Relaxed structures: I-42m Ag2ZnSnS4(001) on Amm2 BaTiO3(100)

1 cell of Ag2ZnSnS4(001) on 2 of BaTiO3(100), with [100] along [010]; the film is strained by +4.3% and +4.0% in the plane and −5.5% along its normal. The learned potential PET-MAD placed the film on the substrate, for up to three pairs of terminations. DFT then relaxed up to 6 Å on each side of the interface, with the rest of the substrate held and the rest of the film rigid, and the same atoms of each slab alone.

The interface (8 Ag, 10 Ba, 30 O, 16 S, 4 Sn, 10 Ti and 4 Zn atoms), relaxed in r2SCAN+rVV10:
82
Lattice="-4.0028 4.0134 0 -4.024 -4.0134 0 0 0 53.76" pbc="T T F"
O -5.97 -1.949 6.538
O -1.956 -1.949 6.538
Ba -8.022 -0.003 6.586
Ba -4.009 -0.003 6.586
O -3.953 -1.967 8.445
O -5.979 0.068 8.445
O -1.966 0.068 8.445
Ti -6.043 1.973 8.43
O -3.942 2.046 8.445
Ti -2.029 1.973 8.43
O -5.971 -1.951 10.473
O -1.958 -1.951 10.473
Ba -8.021 0.003 10.482
Ba -4.007 0.003 10.482
O -3.937 -1.958 12.443
Ti -2.053 -2.048 12.443
O -5.971 0.081 12.443
O -1.958 0.081 12.443
Ti -2.043 1.965 12.443
O -3.927 2.055 12.443
Ba -4.019 -4.008 14.429
O -5.97 -1.952 14.429
O -1.957 -1.952 14.429
Ba -4.008 0.005 14.429
O -3.937 -1.958 16.415
Ti -2.053 -2.048 16.415
O -5.971 0.081 16.415
O -1.958 0.081 16.415
Ti -2.043 1.965 16.415
O -3.927 2.055 16.415
Ba -4.019 -4.008 18.401
O -5.97 -1.952 18.401
O -1.957 -1.952 18.401
Ba -4.008 0.005 18.401
O -3.924 -1.954 20.385
O -5.965 0.095 20.381
O -1.951 0.095 20.383
Ti -6.069 1.951 20.375
Ti -2.056 1.952 20.377
O -3.914 2.063 20.387
O -5.962 -1.937 22.374
O -1.948 -1.938 22.373
Ba -8.02 0.001 22.437
Ba -4.007 0 22.383
O -5.935 0.129 24.305
O -1.955 0.124 24.302
Ti -6.068 1.937 24.292
Ti -2.066 1.927 24.297
O -3.896 -1.908 24.373
O -3.893 2.044 24.375
Ag -4.017 0.022 25.986
S -5.827 -1.847 26.926
S -1.943 -1.809 26.931
Sn -3.872 2.272 28.201
Zn -3.875 -1.811 28.288
S -3.89 -3.767 29.611
S -3.882 0.221 29.573
Ag -5.885 0.216 31.13
Ag -1.873 0.218 31.131
S -5.936 -1.793 32.671
S -1.845 -1.785 32.671
Sn -3.891 -1.785 34
Zn -3.88 2.227 34
S -3.885 -3.832 35.329
S -3.883 0.261 35.329
Ag -5.886 0.218 36.87
Ag -1.872 0.216 36.869
S -5.858 -1.785 38.41
S -1.923 -1.793 38.41
Zn -3.891 -1.787 39.739
Sn -3.88 2.228 39.739
S -3.894 -3.753 41.068
S -3.874 0.182 41.067
Ag -5.885 0.216 42.608
Ag -1.873 0.218 42.608
S -5.935 -1.808 44.158
S -1.837 -1.765 44.16
Sn -3.887 -1.788 45.494
Zn -3.875 2.224 45.528
S -7.598 0.199 46.871
S -4.172 0.237 46.87
Ag -1.871 0.224 47.208

The strained slab of I-42m Ag2ZnSnS4(001) alone (8 Ag, 16 S, 4 Sn and 4 Zn atoms), relaxed in r2SCAN+rVV10:
32
Lattice="-4.0028 4.0134 0 -4.024 -4.0134 0 0 0 34.56" pbc="T T F"
Ag -5.886 0.239 6.938
S -5.869 -2.06 7.28
S -1.891 -1.474 7.279
Zn -3.88 -1.775 8.621
Sn -3.869 2.242 8.657
S -3.86 -3.736 9.995
S -3.893 0.189 9.991
Ag -5.878 0.214 11.545
Ag -1.865 0.216 11.546
S -5.929 -1.794 13.086
S -1.837 -1.787 13.085
Sn -3.883 -1.787 14.415
Zn -3.873 2.225 14.414
S -3.877 -3.833 15.743
S -3.876 0.259 15.744
Ag -5.879 0.216 17.284
Ag -1.864 0.214 17.284
S -5.851 -1.787 18.824
S -1.916 -1.794 18.825
Zn -3.883 -1.788 20.153
Sn -3.873 2.226 20.154
S -3.886 -3.754 21.483
S -3.867 0.18 21.482
Ag -5.878 0.214 23.022
Ag -1.865 0.216 23.023
S -5.927 -1.81 24.573
S -1.829 -1.767 24.575
Sn -3.879 -1.79 25.909
Zn -3.867 2.222 25.942
S -7.59 0.197 27.286
S -4.165 0.235 27.284
Ag -1.863 0.222 27.622

The interface (8 Ag, 10 Ba, 30 O, 16 S, 4 Sn, 10 Ti and 4 Zn atoms), relaxed in r2SCAN+rVV10:
82
Lattice="-4.0028 4.0134 0 -4.024 -4.0134 0 0 0 56" pbc="T T F"
O -3.867 -1.916 7.358
O -5.926 0.146 7.36
O -1.912 0.146 7.36
O -3.857 2.097 7.358
Ti -6.071 1.95 7.479
Ti -2.057 1.95 7.479
Ba -8.018 0.006 9.276
Ba -4.005 0.006 9.276
O -5.963 -1.945 9.358
O -5.952 2.068 9.358
O -3.916 -1.949 11.345
O -5.96 0.1 11.345
O -1.947 0.1 11.345
O -3.906 2.064 11.345
Ti -2.073 -2.066 11.361
Ti -2.062 1.947 11.361
Ba -4.019 -4.008 13.326
O -5.97 -1.952 13.326
O -1.957 -1.952 13.326
Ba -4.008 0.005 13.326
O -3.937 -1.958 15.312
Ti -2.053 -2.048 15.312
O -5.971 0.081 15.312
O -1.958 0.081 15.312
Ti -2.043 1.965 15.312
O -3.927 2.055 15.312
Ba -4.019 -4.008 17.297
O -5.97 -1.952 17.297
O -1.957 -1.952 17.297
Ba -4.008 0.005 17.297
O -3.937 -1.958 19.283
Ti -2.053 -2.048 19.283
O -5.971 0.081 19.283
O -1.958 0.081 19.283
Ti -2.043 1.965 19.283
O -3.927 2.055 19.283
O -5.956 2.064 21.235
Ba -4.016 -4.005 21.251
O -5.973 -1.955 21.275
Ba -4.007 0.007 21.253
O -3.958 -1.961 23.282
Ti -2.045 -2.036 23.309
O -5.974 0.06 23.276
O -1.958 0.081 23.271
Ti -2.03 1.98 23.254
O -3.922 2.053 23.278
O -5.943 2.072 25.142
Ba -4.022 -4.006 25.185
O -5.967 -1.955 25.227
Ba -4.008 0.009 25.195
Ag -6.035 -1.993 27.452
S -2.048 -0.211 28.379
S -6.077 0.248 28.378
Zn -0.047 0.023 29.699
Sn -4.062 0.025 29.754
S -4.084 -2.033 31.061
S -4.035 2.081 31.063
Ag -2.057 -1.986 32.605
Ag -2.046 2.025 32.604
S -6.032 0.024 34.145
S -2.097 0.016 34.146
Zn -4.064 0.022 35.474
Sn -0.051 0.024 35.474
S -4.068 -1.944 36.803
S -4.048 1.991 36.803
Ag -2.056 -1.989 38.343
Ag -2.047 2.027 38.344
S -6.11 0.016 39.885
S -2.019 0.024 39.884
Sn -4.065 0.024 41.213
Zn -0.051 0.022 41.213
S -4.059 -2.023 42.542
S -4.057 2.07 42.542
Ag -2.057 -1.986 44.083
Ag -2.046 2.025 44.082
S -6.024 0.044 45.635
S -2.095 0.001 45.632
Zn -4.059 0.019 47.002
Sn -0.047 0.021 46.969
S -4.356 -1.968 48.344
S -3.758 2.008 48.346
Ag -2.055 -1.981 48.682
